Relaxed crystal structures

TaOs (Pmma), relaxed in r2SCAN:
{"group": "Pmma", "cell": {"a": 13.723, "b": 3.064, "c": 4.565}, "sites": [["Ta", "2e", 0.25, 0, 0.181], ["Ta", "4i", 0.0777, 0, 0.6956], ["Os", "2f", 0.25, 0.5, 0.6786], ["Os", "4j", 0.0922, 0.5, 0.1866]]}
